Relaxed structures: Im-3m Na(100) on P21/m Ir4Si5(001)

6 cells of Na(100) on 5 of Ir4Si5(001), with [01-1] along [100]; the film is strained by +1.7% and −0.4% in the plane and −0.3% along its normal. The learned potential PET-MAD placed the film on the substrate, for up to three pairs of terminations. DFT then relaxed up to 6 Å on each side of the interface, with the rest of the substrate held and the rest of the film rigid, and the same atoms of each slab alone.

The interface (Ir40Na36Si50), relaxed in r2SCAN+rVV10:
126
Lattice="0 5.8932 0 -18.0573 0 0 0 0 35.84" pbc="T T F"
Si -17.156 4.235 6.735
Si -13.545 4.235 6.735
Si -9.933 4.235 6.735
Si -6.322 4.235 6.735
Si -2.71 4.235 6.735
Si -15.35 1.398 7.618
Si -11.739 1.398 7.618
Si -8.127 1.398 7.618
Si -4.516 1.398 7.618
Si -0.904 1.398 7.618
Ir -15.349 3.676 8.204
Ir -11.738 3.676 8.204
Ir -8.126 3.676 8.204
Ir -4.515 3.676 8.204
Ir -0.903 3.676 8.204
Ir -17.158 0.121 8.269
Ir -13.546 0.121 8.269
Ir -9.935 0.121 8.269
Ir -6.324 0.121 8.269
Ir -2.712 0.121 8.269
Si -17.154 2.403 9.29
Si -13.543 2.403 9.29
Si -9.931 2.403 9.29
Si -6.32 2.403 9.29
Si -2.708 2.403 9.29
Si -15.349 5.306 10.073
Si -11.738 5.306 10.073
Si -8.126 5.306 10.073
Si -4.515 5.306 10.073
Si -0.903 5.306 10.073
Ir -17.157 0.7 11.008
Ir -13.545 0.7 11.008
Ir -9.934 0.7 11.008
Ir -6.322 0.7 11.008
Ir -2.711 0.7 11.008
Ir -15.349 3.052 10.985
Ir -11.738 3.052 10.985
Ir -8.126 3.052 10.985
Ir -4.515 3.052 10.985
Ir -0.903 3.052 10.985
Si -17.154 4.336 11.894
Si -13.543 4.336 11.894
Si -9.931 4.336 11.894
Si -6.32 4.336 11.894
Si -2.709 4.336 11.894
Si -15.349 1.319 12.658
Si -11.737 1.319 12.658
Si -8.126 1.319 12.658
Si -4.514 1.319 12.658
Si -0.903 1.319 12.658
Ir -17.16 0.008 13.756
Ir -13.539 0.01 13.758
Ir -9.938 0.008 13.759
Ir -6.313 0.009 13.76
Ir -2.709 0.003 13.753
Ir -15.348 3.581 13.777
Ir -11.736 3.575 13.787
Ir -8.131 3.58 13.779
Ir -4.51 3.572 13.784
Ir -0.906 3.574 13.783
Si -17.153 2.261 14.346
Si -6.323 2.265 14.349
Si -2.708 2.249 14.355
Si -13.544 2.262 14.352
Si -9.932 2.258 14.36
Si -15.353 5.477 15.348
Si -8.127 5.481 15.348
Si -11.739 5.466 15.369
Si -4.511 5.456 15.367
Si -0.902 5.461 15.362
Si -11.745 2.812 16.093
Si -4.503 2.8 16.084
Si -0.907 2.81 16.082
Si -15.351 2.854 16.076
Si -8.131 2.859 16.086
Ir -17.136 1.306 16.5
Ir -13.578 1.304 16.508
Ir -9.912 1.304 16.519
Ir -6.351 1.317 16.503
Ir -2.695 1.253 16.504
Ir -15.357 4.736 17.556
Ir -11.754 4.696 17.564
Ir -8.132 4.741 17.558
Ir -4.45 4.674 17.558
Ir -0.932 4.689 17.561
Si -17.156 3.33 17.778
Si -13.575 3.329 17.822
Si -9.931 3.323 17.82
Si -6.31 3.365 17.798
Si -2.687 3.239 17.851
Na -4.573 1.34 18.952
Na -11.827 1.427 18.985
Na -0.81 1.412 19.145
Na -8.065 1.561 19.148
Na -15.381 1.431 19.183
Na -9.864 5.079 20.105
Na -2.587 4.915 20.315
Na -17.108 4.503 20.368
Na -13.461 4.806 20.434
Na -6.44 4.824 20.381
Na -10.697 2.438 21.833
Na -4.293 2.45 21.855
Na -13.987 2.374 23.042
Na -1.085 2.428 23.028
Na -7.539 2.377 23.146
Na -16.517 5.604 23.382
Na -10.692 5.455 23.487
Na -4.523 5.469 23.474
Na -16.595 2.513 25.516
Na -10.575 2.513 25.516
Na -4.556 2.513 25.516
Na -13.585 5.459 25.516
Na -7.566 5.459 25.516
Na -1.547 5.459 25.516
Na -13.597 2.498 27.59
Na -7.578 2.498 27.59
Na -1.559 2.498 27.59
Na -16.607 5.444 27.59
Na -10.588 5.444 27.59
Na -4.568 5.444 27.59
Na -16.606 2.502 29.672
Na -10.587 2.502 29.672
Na -4.568 2.502 29.672
Na -13.597 5.449 29.672
Na -7.578 5.449 29.672
Na -1.559 5.449 29.672

The strained slab of Im-3m Na(100) alone (Na36), relaxed in r2SCAN+rVV10:
36
Lattice="0 5.8932 0 -18.0573 0 0 0 0 24" pbc="T T F"
Na -13.65 2.719 6.79
Na -7.631 2.719 6.79
Na -1.612 2.719 6.79
Na -16.659 5.666 6.79
Na -10.64 5.666 6.79
Na -4.621 5.666 6.79
Na -16.663 2.721 8.925
Na -10.644 2.721 8.925
Na -4.625 2.721 8.925
Na -13.653 5.667 8.925
Na -7.634 5.667 8.925
Na -1.615 5.667 8.925
Na -13.653 2.72 10.978
Na -7.634 2.72 10.978
Na -1.615 2.72 10.978
Na -16.663 5.666 10.978
Na -10.644 5.666 10.978
Na -4.625 5.666 10.978
Na -16.66 2.722 13.055
Na -10.641 2.722 13.055
Na -4.622 2.722 13.055
Na -13.651 5.668 13.055
Na -7.632 5.668 13.055
Na -1.613 5.668 13.055
Na -13.663 2.707 15.129
Na -7.644 2.707 15.129
Na -1.625 2.707 15.129
Na -16.672 5.654 15.129
Na -10.653 5.654 15.129
Na -4.634 5.654 15.129
Na -16.672 2.711 17.21
Na -10.653 2.711 17.21
Na -4.634 2.711 17.21
Na -13.663 5.658 17.21
Na -7.644 5.658 17.21
Na -1.624 5.658 17.21

The interface (Ir40Na36Si50), relaxed in r2SCAN+rVV10:
126
Lattice="0 5.8932 0 -18.0573 0 0 0 0 35.84" pbc="T T F"
Ir -15.347 2.473 6.596
Ir -11.735 2.473 6.596
Ir -8.124 2.473 6.596
Ir -4.512 2.473 6.596
Ir -0.901 2.473 6.596
Si -17.151 0.921 6.681
Si -13.54 0.921 6.681
Si -9.928 0.921 6.681
Si -6.317 0.921 6.681
Si -2.705 0.921 6.681
Si -17.147 4.216 7.397
Si -13.536 4.216 7.397
Si -9.924 4.216 7.397
Si -6.313 4.216 7.397
Si -2.701 4.216 7.397
Si -15.344 1.401 8.557
Si -11.732 1.401 8.557
Si -8.121 1.401 8.557
Si -4.509 1.401 8.557
Si -0.898 1.401 8.557
Ir -17.151 0.095 9.119
Ir -13.54 0.095 9.119
Ir -9.928 0.095 9.119
Ir -6.316 0.095 9.119
Ir -2.705 0.095 9.119
Ir -15.347 3.705 9.163
Ir -11.735 3.705 9.163
Ir -8.124 3.705 9.163
Ir -4.512 3.705 9.163
Ir -0.901 3.705 9.163
Si -17.151 2.422 10.186
Si -13.54 2.422 10.186
Si -9.928 2.422 10.186
Si -6.316 2.422 10.186
Si -2.705 2.422 10.186
Si -15.348 5.288 10.977
Si -11.736 5.288 10.977
Si -8.125 5.288 10.977
Si -4.513 5.288 10.977
Si -0.902 5.288 10.977
Ir -17.154 0.685 11.88
Ir -13.543 0.685 11.88
Ir -9.931 0.685 11.88
Ir -6.32 0.685 11.88
Ir -2.709 0.685 11.88
Ir -15.349 3.047 11.898
Ir -11.737 3.047 11.898
Ir -8.126 3.047 11.898
Ir -4.514 3.047 11.898
Ir -0.903 3.047 11.898
Si -17.156 4.329 12.763
Si -13.54 4.327 12.763
Si -9.931 4.33 12.771
Si -6.322 4.327 12.761
Si -2.706 4.329 12.762
Si -15.349 1.296 13.547
Si -4.513 1.295 13.547
Si -11.733 1.304 13.558
Si -8.129 1.306 13.559
Si -0.902 1.311 13.556
Ir -17.164 0.014 14.588
Ir -13.537 0.009 14.589
Ir -9.929 0.015 14.597
Ir -6.325 0.009 14.586
Ir -2.698 0.013 14.588
Ir -15.345 3.617 14.686
Ir -11.743 3.602 14.736
Ir -8.118 3.602 14.744
Ir -4.516 3.615 14.687
Ir -0.902 3.607 14.751
Si -17.137 2.281 15.199
Si -13.559 2.269 15.198
Si -9.931 2.281 15.221
Si -6.302 2.269 15.204
Si -2.724 2.28 15.2
Si -15.342 5.419 16.317
Si -4.518 5.415 16.318
Si -11.767 5.466 16.332
Si -8.095 5.467 16.339
Si -0.902 5.505 16.333
Si -11.779 2.623 17.019
Si -8.085 2.611 17.026
Si -0.902 2.587 17.003
Si -15.342 2.77 17.029
Si -4.517 2.767 17.029
Ir -17.076 1.118 17.21
Ir -13.626 1.109 17.221
Ir -9.936 1.095 17.226
Ir -6.23 1.101 17.221
Ir -2.784 1.116 17.21
Na -9.943 4.227 18.608
Na -17.148 4.324 18.709
Na -2.708 4.318 18.718
Na -6.303 4.216 18.884
Na -13.554 4.254 18.872
Na -8.054 0.99 19.624
Na -11.794 1.075 19.647
Na -0.9 1.352 19.625
Na -15.442 1.434 19.827
Na -4.417 1.413 19.829
Na -9.75 2.941 21.674
Na -0.861 4.62 21.673
Na -4.203 4.883 22.621
Na -15.624 4.959 22.629
Na -6.681 2.014 22.889
Na -13.104 2.185 22.857
Na -10.134 5.672 22.892
Na -0.963 1.82 23.165
Na -15.979 2.1 25.162
Na -9.96 2.1 25.162
Na -3.941 2.1 25.162
Na -12.969 5.047 25.162
Na -6.95 5.047 25.162
Na -0.931 5.047 25.162
Na -12.981 2.085 27.236
Na -6.962 2.085 27.236
Na -0.943 2.085 27.236
Na -15.991 5.032 27.236
Na -9.972 5.032 27.236
Na -3.953 5.032 27.236
Na -15.991 2.089 29.318
Na -9.972 2.089 29.318
Na -3.952 2.089 29.318
Na -12.981 5.036 29.318
Na -6.962 5.036 29.318
Na -0.943 5.036 29.318

The interface (Ir40Na36Si50), relaxed in r2SCAN+rVV10:
126
Lattice="0 5.8932 0 -18.0573 0 0 0 0 35.84" pbc="T T F"
Si -15.349 0.498 6.715
Si -11.737 0.498 6.715
Si -8.126 0.498 6.715
Si -4.514 0.498 6.715
Si -0.903 0.498 6.715
Ir -17.155 4.96 7.071
Ir -13.544 4.96 7.071
Ir -9.932 4.96 7.071
Ir -6.321 4.96 7.071
Ir -2.71 4.96 7.071
Ir -15.351 2.453 8.137
Ir -11.739 2.453 8.137
Ir -8.128 2.453 8.137
Ir -4.516 2.453 8.137
Ir -0.905 2.453 8.137
Si -17.156 0.923 8.486
Si -13.545 0.923 8.486
Si -9.933 0.923 8.486
Si -6.322 0.923 8.486
Si -2.71 0.923 8.486
Si -17.154 4.141 9.236
Si -13.542 4.141 9.236
Si -9.931 4.141 9.236
Si -6.319 4.141 9.236
Si -2.708 4.141 9.236
Si -15.348 1.442 10.251
Si -11.736 1.442 10.251
Si -8.125 1.442 10.251
Si -4.513 1.442 10.251
Si -0.902 1.442 10.251
Ir -17.155 0.126 10.82
Ir -13.543 0.126 10.82
Ir -9.932 0.126 10.82
Ir -6.32 0.126 10.82
Ir -2.709 0.126 10.82
Ir -15.351 3.705 10.863
Ir -11.739 3.705 10.863
Ir -8.128 3.705 10.863
Ir -4.516 3.705 10.863
Ir -0.905 3.705 10.863
Si -17.154 2.413 11.933
Si -13.543 2.413 11.933
Si -9.931 2.413 11.933
Si -6.32 2.413 11.933
Si -2.709 2.413 11.933
Si -15.352 5.285 12.722
Si -11.735 5.29 12.719
Si -8.126 5.279 12.721
Si -4.517 5.29 12.719
Si -0.9 5.285 12.722
Ir -17.155 0.686 13.599
Ir -13.547 0.688 13.608
Ir -9.925 0.688 13.605
Ir -6.327 0.688 13.605
Ir -2.705 0.688 13.609
Ir -15.345 3.039 13.625
Ir -11.736 3.039 13.605
Ir -8.126 3.035 13.624
Ir -4.515 3.039 13.605
Ir -0.907 3.039 13.626
Si -17.155 4.327 14.53
Si -13.536 4.325 14.529
Si -9.934 4.331 14.534
Si -6.317 4.331 14.534
Si -2.715 4.325 14.529
Si -15.31 1.307 15.293
Si -11.746 1.328 15.268
Si -8.125 1.278 15.288
Si -4.506 1.328 15.268
Si -0.942 1.306 15.293
Ir -9.994 0.042 16.399
Ir -6.255 0.041 16.401
Ir -17.154 0.066 16.356
Ir -11.76 3.542 16.362
Ir -4.493 3.542 16.361
Ir -15.308 3.583 16.388
Ir -8.126 3.623 16.374
Ir -0.944 3.584 16.389
Ir -13.468 5.89 16.418
Ir -2.786 5.89 16.42
Si -9.906 2.312 16.876
Si -6.346 2.311 16.878
Si -17.155 2.353 16.872
Si -13.545 2.232 16.964
Si -2.707 2.233 16.963
Si -15.36 5.488 17.864
Si -8.126 5.526 17.902
Si -0.892 5.489 17.864
Si -11.694 5.225 18.02
Si -4.559 5.221 18.023
Na -11.304 1.823 19.261
Na -4.936 1.821 19.257
Na -13.88 3.712 19.349
Na -8.121 3.089 19.351
Na -2.365 3.71 19.351
Na -17.152 1.27 19.49
Na -17.151 4.257 20.073
Na -14.098 0.649 20.591
Na -2.14 0.649 20.607
Na -8.112 0.428 20.946
Na -11.034 4.571 21.021
Na -5.198 4.562 21.03
Na -17.141 1.102 23.005
Na -11.216 1.377 23.042
Na -5.017 1.374 23.046
Na -14.293 3.794 22.953
Na -1.935 3.792 22.956
Na -8.118 3.682 23.107
Na -14.134 1.046 25.19
Na -8.115 1.046 25.19
Na -2.096 1.046 25.19
Na -17.144 3.993 25.19
Na -11.125 3.993 25.19
Na -5.106 3.993 25.19
Na -17.156 1.031 27.264
Na -11.137 1.031 27.264
Na -5.118 1.031 27.264
Na -14.146 3.978 27.264
Na -8.127 3.978 27.264
Na -2.108 3.978 27.264
Na -14.146 1.035 29.346
Na -8.127 1.035 29.346
Na -2.108 1.035 29.346
Na -17.155 3.982 29.346
Na -11.136 3.982 29.346
Na -5.117 3.982 29.346
